Relaxed structures: P63/mmc Cd(0001) on I4/mmm Ba4As2O(101)

12 cells of Cd(0001) on 2 of Ba4As2O(101), with [1-100] along [010]; the film is strained by +0.6% and −0.5% in the plane and +0.0% along its normal. The learned potential PET-MAD placed the film on the substrate, for up to three pairs of terminations. DFT then relaxed up to 6 Å on each side of the interface, with the rest of the substrate held and the rest of the film rigid, and the same atoms of each slab alone.

The interface (20 As, 40 Ba, 60 Cd and 10 O atoms), relaxed in r2SCAN+rVV10:
130
Lattice="5.1361 0 0 0 17.9909 0 0 0 50.4" pbc="T T F"
Ba 2.564 6.995 6.71
Ba 5.132 15.99 6.71
O 5.131 7.694 6.898
O 2.563 16.689 6.898
Ba 2.561 0.966 7.952
Ba 5.129 9.962 7.952
As 2.571 4.229 8.722
As 0.003 13.225 8.722
Ba 0.002 6.248 9.062
Ba 2.571 15.243 9.062
As 2.562 8.772 9.778
As 5.13 17.768 9.778
Ba 0 2.93 10.847
Ba 2.568 11.925 10.847
O 0 5.865 11.64
Ba 2.568 5.865 11.64
Ba 0 14.86 11.64
O 2.568 14.86 11.64
Ba 0 8.759 12.502
Ba 2.568 17.755 12.502
As 2.568 2.888 13.432
As 0 11.883 13.432
Ba 0 5.132 14.101
Ba 2.568 14.127 14.101
As 2.568 7.376 14.769
As 0 16.371 14.769
Ba 0 1.505 15.7
Ba 2.568 10.5 15.7
O 0 4.399 16.562
Ba 2.568 4.399 16.562
Ba 0 13.394 16.562
O 2.568 13.394 16.562
Ba 0 7.293 17.424
Ba 2.568 16.288 17.424
As 2.568 1.422 18.355
As 0 10.417 18.355
Ba 0 3.666 19.023
Ba 2.568 12.661 19.023
As 2.568 5.909 19.691
As 0 14.905 19.691
Ba 0 0.038 20.622
Ba 2.568 9.034 20.622
O 0 2.933 21.484
Ba 2.568 2.933 21.484
Ba 0 11.928 21.484
O 2.568 11.928 21.484
Ba 0 5.827 22.346
Ba 2.568 14.822 22.346
As 0 8.951 23.277
As 2.568 17.946 23.277
Ba 0 2.199 23.945
Ba 2.568 11.195 23.945
As 2.568 4.443 24.614
As 0 13.439 24.614
Ba 0.004 16.59 25.51
Ba 2.575 7.606 25.613
Ba 2.569 1.366 26.376
Ba 0.007 10.346 26.471
O 0.001 1.614 26.557
O 2.576 10.599 26.629
Ba 0.004 4.333 27.036
Ba 2.578 13.327 27.02
As 2.586 16.547 28.009
As 0.013 7.511 28.117
Ba 5.133 1.07 29.134
As 2.564 3.155 29.105
As 0.011 12.299 29.103
Ba 2.576 10.138 29.312
Ba 0.024 15.385 29.687
Ba 2.584 6.218 29.855
Cd 2.568 2.303 31.657
Cd 0.038 12.452 31.766
Cd 2.625 17.203 32.187
Cd 0 3.622 32.535
Cd 0.05 9.626 32.62
Cd 2.602 14.129 32.565
Cd 0.063 0.659 32.706
Cd 0.046 6.611 32.758
Cd 2.624 8.161 32.891
Cd 2.611 11.196 32.874
Cd 0.036 15.55 33.03
Cd 2.594 5.002 33.102
Cd 0.985 2.157 35.265
Cd 3.511 0.65 35.357
Cd 3.543 12.7 35.354
Cd 0.976 17.188 35.425
Cd 3.543 3.577 35.54
Cd 3.525 6.665 35.524
Cd 0.945 8.171 35.501
Cd 3.524 9.691 35.492
Cd 0.929 11.195 35.461
Cd 0.968 14.138 35.503
Cd 3.499 15.671 35.523
Cd 0.925 5.125 35.577
Cd 0.075 0.66 38.157
Cd 2.643 2.159 38.157
Cd 0.075 3.658 38.157
Cd 2.643 5.157 38.157
Cd 0.075 6.657 38.157
Cd 2.643 8.156 38.157
Cd 0.075 9.655 38.157
Cd 2.643 11.155 38.157
Cd 0.075 12.654 38.157
Cd 2.643 14.153 38.157
Cd 0.075 15.652 38.157
Cd 2.643 17.151 38.157
Cd 3.511 0.662 40.877
Cd 0.943 2.162 40.877
Cd 3.511 3.661 40.877
Cd 0.943 5.16 40.877
Cd 3.511 6.659 40.877
Cd 0.943 8.159 40.877
Cd 3.511 9.658 40.877
Cd 0.943 11.157 40.877
Cd 3.511 12.656 40.877
Cd 0.943 14.156 40.877
Cd 3.511 15.655 40.877
Cd 0.943 17.154 40.877
Cd 0.066 0.666 43.687
Cd 2.634 2.165 43.687
Cd 0.066 3.664 43.687
Cd 2.634 5.163 43.687
Cd 0.066 6.663 43.687
Cd 2.634 8.162 43.687
Cd 0.066 9.661 43.687
Cd 2.634 11.16 43.687
Cd 0.066 12.659 43.687
Cd 2.634 14.159 43.687
Cd 0.066 15.658 43.687
Cd 2.634 17.157 43.687

The slab of I4/mmm Ba4As2O(101) alone (20 As, 40 Ba and 10 O atoms), relaxed in r2SCAN+rVV10:
70
Lattice="5.1361 0 0 0 17.9909 0 0 0 38.4" pbc="T T F"
Ba 2.564 6.995 7.582
Ba 5.132 15.99 7.582
O 5.131 7.694 7.77
O 2.563 16.689 7.77
Ba 2.561 0.966 8.824
Ba 5.129 9.962 8.824
As 2.571 4.229 9.594
As 0.003 13.225 9.594
Ba 0.002 6.248 9.934
Ba 2.571 15.243 9.934
As 2.562 8.772 10.649
As 5.13 17.768 10.649
Ba 0 2.93 11.719
Ba 2.568 11.925 11.719
O 0 5.865 12.511
Ba 2.568 5.865 12.511
Ba 0 14.86 12.511
O 2.568 14.86 12.511
Ba 0 8.759 13.373
Ba 2.568 17.755 13.373
As 2.568 2.888 14.304
As 0 11.883 14.304
Ba 0 5.132 14.972
Ba 2.568 14.127 14.972
As 2.568 7.376 15.641
As 0 16.371 15.641
Ba 0 1.505 16.571
Ba 2.568 10.5 16.571
O 0 4.399 17.433
Ba 2.568 4.399 17.433
Ba 0 13.394 17.433
O 2.568 13.394 17.433
Ba 0 7.293 18.296
Ba 2.568 16.288 18.296
As 2.568 1.422 19.226
As 0 10.417 19.226
Ba 0 3.666 19.895
Ba 2.568 12.661 19.895
As 2.568 5.909 20.563
As 0 14.905 20.563
Ba 0 0.038 21.494
Ba 2.568 9.034 21.494
O 0 2.933 22.356
Ba 2.568 2.933 22.356
Ba 0 11.928 22.356
O 2.568 11.928 22.356
Ba 0 5.827 23.218
Ba 2.568 14.822 23.218
As 0 8.951 24.149
As 2.568 17.946 24.149
Ba 0 2.199 24.817
Ba 2.568 11.195 24.817
As 2.568 4.443 25.485
As 0 13.439 25.485
Ba 2.57 7.651 26.496
Ba 0.001 16.647 26.497
Ba 2.569 1.403 27.287
Ba 0.001 10.399 27.287
O 0.002 1.372 27.448
O 2.569 10.367 27.448
Ba 0.001 4.415 27.907
Ba 2.568 13.409 27.908
As 0.002 7.531 29.151
As 2.568 16.526 29.151
As 2.57 3.271 29.924
As 0.001 12.266 29.924
Ba 0.003 1.173 30.008
Ba 2.57 10.166 30.008
Ba 2.57 6.174 30.763
Ba 5.136 15.169 30.764

The strained slab of P63/mmc Cd(0001) alone (60 Cd atoms), relaxed in r2SCAN+rVV10:
60
Lattice="5.1361 0 0 0 17.9909 0 0 0 25.6" pbc="T T F"
Cd 0.088 0.664 7.276
Cd 2.656 2.163 7.276
Cd 0.088 3.662 7.276
Cd 2.656 5.162 7.276
Cd 0.088 6.661 7.276
Cd 2.656 8.16 7.276
Cd 0.088 9.659 7.276
Cd 2.656 11.159 7.276
Cd 0.088 12.658 7.276
Cd 2.656 14.157 7.276
Cd 0.088 15.656 7.276
Cd 2.656 17.156 7.276
Cd 3.533 0.662 10.086
Cd 0.965 2.162 10.086
Cd 3.533 3.661 10.086
Cd 0.965 5.16 10.086
Cd 3.533 6.659 10.086
Cd 0.965 8.159 10.086
Cd 3.533 9.658 10.086
Cd 0.965 11.157 10.086
Cd 3.533 12.656 10.086
Cd 0.965 14.156 10.086
Cd 3.533 15.655 10.086
Cd 0.965 17.154 10.086
Cd 0.097 0.659 12.794
Cd 2.665 2.158 12.794
Cd 0.097 3.657 12.794
Cd 2.665 5.157 12.794
Cd 0.097 6.656 12.794
Cd 2.665 8.155 12.794
Cd 0.097 9.654 12.794
Cd 2.665 11.154 12.794
Cd 0.097 12.653 12.794
Cd 2.665 14.152 12.794
Cd 0.097 15.651 12.794
Cd 2.665 17.151 12.794
Cd 3.533 0.661 15.514
Cd 0.965 2.161 15.514
Cd 3.533 3.66 15.514
Cd 0.965 5.159 15.514
Cd 3.533 6.658 15.514
Cd 0.965 8.158 15.514
Cd 3.533 9.657 15.514
Cd 0.965 11.156 15.514
Cd 3.533 12.655 15.514
Cd 0.965 14.155 15.514
Cd 3.533 15.654 15.514
Cd 0.965 17.153 15.514
Cd 0.088 0.665 18.324
Cd 2.656 2.164 18.324
Cd 0.088 3.663 18.324
Cd 2.656 5.162 18.324
Cd 0.088 6.662 18.324
Cd 2.656 8.161 18.324
Cd 0.088 9.66 18.324
Cd 2.656 11.159 18.324
Cd 0.088 12.659 18.324
Cd 2.656 14.158 18.324
Cd 0.088 15.657 18.324
Cd 2.656 17.156 18.324

The interface (20 As, 40 Ba, 60 Cd and 10 O atoms), relaxed in r2SCAN+rVV10:
130
Lattice="5.1361 0 0 0 17.9909 0 0 0 50.4" pbc="T T F"
Ba 2.559 1.163 6.687
Ba 5.127 10.158 6.687
Ba 5.133 6.144 7.475
Ba 2.565 15.14 7.475
As 2.563 4.04 7.602
As 5.132 13.035 7.602
As 2.559 8.78 8.339
As 5.127 17.775 8.339
Ba 5.13 2.876 9.581
Ba 2.562 11.871 9.581
O 5.132 5.985 10.041
O 2.564 14.981 10.041
Ba 2.564 5.905 10.236
Ba 5.132 14.901 10.236
Ba 5.129 8.682 10.984
Ba 2.561 17.678 10.984
As 2.568 2.888 12.012
As 0 11.883 12.012
Ba 0 5.132 12.68
Ba 2.568 14.127 12.68
As 2.568 7.376 13.349
As 0 16.371 13.349
Ba 0 1.505 14.28
Ba 2.568 10.5 14.28
O 0 4.399 15.142
Ba 2.568 4.399 15.142
Ba 0 13.394 15.142
O 2.568 13.394 15.142
Ba 0 7.293 16.004
Ba 2.568 16.288 16.004
As 2.568 1.422 16.934
As 0 10.417 16.934
Ba 0 3.666 17.603
Ba 2.568 12.661 17.603
As 2.568 5.909 18.271
As 0 14.905 18.271
Ba 0 0.038 19.202
Ba 2.568 9.034 19.202
O 0 2.933 20.064
Ba 2.568 2.933 20.064
Ba 0 11.928 20.064
O 2.568 11.928 20.064
Ba 0 5.827 20.926
Ba 2.568 14.822 20.926
As 0 8.951 21.857
As 2.568 17.946 21.857
Ba 0 2.199 22.525
Ba 2.568 11.195 22.525
As 2.568 4.443 23.194
As 0 13.439 23.194
Ba 2.568 7.568 24.124
Ba 0 16.563 24.124
O 0.002 1.13 24.946
Ba 2.57 1.461 24.947
O 2.569 10.084 24.882
Ba 0.001 10.399 24.896
Ba 2.57 13.508 25.785
Ba 0.002 4.527 25.949
As 2.573 16.546 26.909
As 0.003 7.579 27.029
Ba 2.572 9.948 27.443
Ba 0.003 0.925 27.506
As 0.002 12.152 27.633
As 2.571 3.154 27.83
Ba 0.005 15.195 28.838
Ba 2.571 6.375 29.088
Ba 2.572 0.398 29.843
Ba 0.004 9.684 29.784
O 0.009 17.562 29.826
O 2.569 8.89 29.864
Cd 0.007 16.931 32.029
Cd 2.578 9.198 32.126
Cd 2.575 3.305 32.418
Cd 0.006 4.802 32.539
Cd 2.586 12.244 32.498
Cd 0.027 13.845 32.545
Cd 2.594 15.337 32.508
Cd 0 1.813 32.763
Cd 2.576 6.284 32.87
Cd 0.011 7.799 32.898
Cd 0.017 10.812 33.021
Cd 2.567 0.28 33.175
Cd 3.457 13.823 35.325
Cd 0.904 3.331 35.423
Cd 0.885 15.324 35.358
Cd 3.468 4.804 35.474
Cd 0.882 6.309 35.531
Cd 3.443 7.848 35.506
Cd 0.898 9.323 35.541
Cd 3.422 10.837 35.529
Cd 0.897 12.359 35.511
Cd 0.843 0.302 35.589
Cd 3.461 1.855 35.566
Cd 3.468 16.759 35.568
Cd 2.584 0.324 38.187
Cd 0.016 1.823 38.187
Cd 2.584 3.322 38.187
Cd 0.016 4.822 38.187
Cd 2.584 6.321 38.187
Cd 0.016 7.82 38.187
Cd 2.584 9.319 38.187
Cd 0.016 10.819 38.187
Cd 2.584 12.318 38.187
Cd 0.016 13.817 38.187
Cd 2.584 15.316 38.187
Cd 0.016 16.816 38.187
Cd 0.883 0.327 40.908
Cd 3.451 1.826 40.908
Cd 0.883 3.325 40.908
Cd 3.451 4.824 40.908
Cd 0.883 6.323 40.908
Cd 3.451 7.823 40.908
Cd 0.883 9.322 40.908
Cd 3.451 10.821 40.908
Cd 0.883 12.32 40.908
Cd 3.451 13.82 40.908
Cd 0.883 15.319 40.908
Cd 3.451 16.818 40.908
Cd 2.574 0.33 43.717
Cd 0.006 1.829 43.717
Cd 2.574 3.328 43.717
Cd 0.006 4.827 43.717
Cd 2.574 6.327 43.717
Cd 0.006 7.826 43.717
Cd 2.574 9.325 43.717
Cd 0.006 10.824 43.717
Cd 2.574 12.323 43.717
Cd 0.006 13.823 43.717
Cd 2.574 15.322 43.717
Cd 0.006 16.821 43.717

The slab of I4/mmm Ba4As2O(101) alone (20 As, 40 Ba and 10 O atoms), relaxed in r2SCAN+rVV10:
70
Lattice="5.1361 0 0 0 17.9909 0 0 0 38.4" pbc="T T F"
Ba 2.559 1.163 7.592
Ba 5.127 10.158 7.592
Ba 5.133 6.144 8.38
Ba 2.565 15.14 8.38
As 2.563 4.04 8.507
As 5.132 13.035 8.507
As 2.559 8.78 9.244
As 5.127 17.775 9.244
Ba 5.13 2.876 10.486
Ba 2.562 11.871 10.486
O 5.132 5.985 10.946
O 2.564 14.981 10.946
Ba 2.564 5.905 11.141
Ba 5.132 14.901 11.141
Ba 5.129 8.682 11.889
Ba 2.561 17.678 11.889
As 2.568 2.888 12.917
As 0 11.883 12.917
Ba 0 5.132 13.585
Ba 2.568 14.127 13.585
As 2.568 7.376 14.254
As 0 16.371 14.254
Ba 0 1.505 15.184
Ba 2.568 10.5 15.184
O 0 4.399 16.046
Ba 2.568 4.399 16.046
Ba 0 13.394 16.046
O 2.568 13.394 16.046
Ba 0 7.293 16.909
Ba 2.568 16.288 16.909
As 2.568 1.422 17.839
As 0 10.417 17.839
Ba 0 3.666 18.508
Ba 2.568 12.661 18.508
As 2.568 5.909 19.176
As 0 14.905 19.176
Ba 0 0.038 20.107
Ba 2.568 9.034 20.107
O 0 2.933 20.969
Ba 2.568 2.933 20.969
Ba 0 11.928 20.969
O 2.568 11.928 20.969
Ba 0 5.827 21.831
Ba 2.568 14.822 21.831
As 0 8.951 22.762
As 2.568 17.946 22.762
Ba 0 2.199 23.43
Ba 2.568 11.195 23.43
As 2.568 4.443 24.098
As 0 13.439 24.098
Ba 2.568 7.568 25.029
Ba 0 16.563 25.029
O 0.001 1.166 25.837
O 2.569 10.162 25.837
Ba 2.569 1.408 25.852
Ba 0.001 10.403 25.852
Ba 0.001 4.435 26.707
Ba 2.569 13.431 26.707
As 0.003 7.522 27.801
As 2.571 16.517 27.802
Ba 0.001 1.012 28.433
Ba 2.569 10.008 28.433
As 2.569 3.068 28.752
As 0.001 12.064 28.752
Ba 2.571 6.324 29.576
Ba 0.003 15.319 29.577
O 2.574 8.597 30.648
O 0.005 17.593 30.648
Ba 2.57 0.298 30.782
Ba 0.002 9.294 30.782
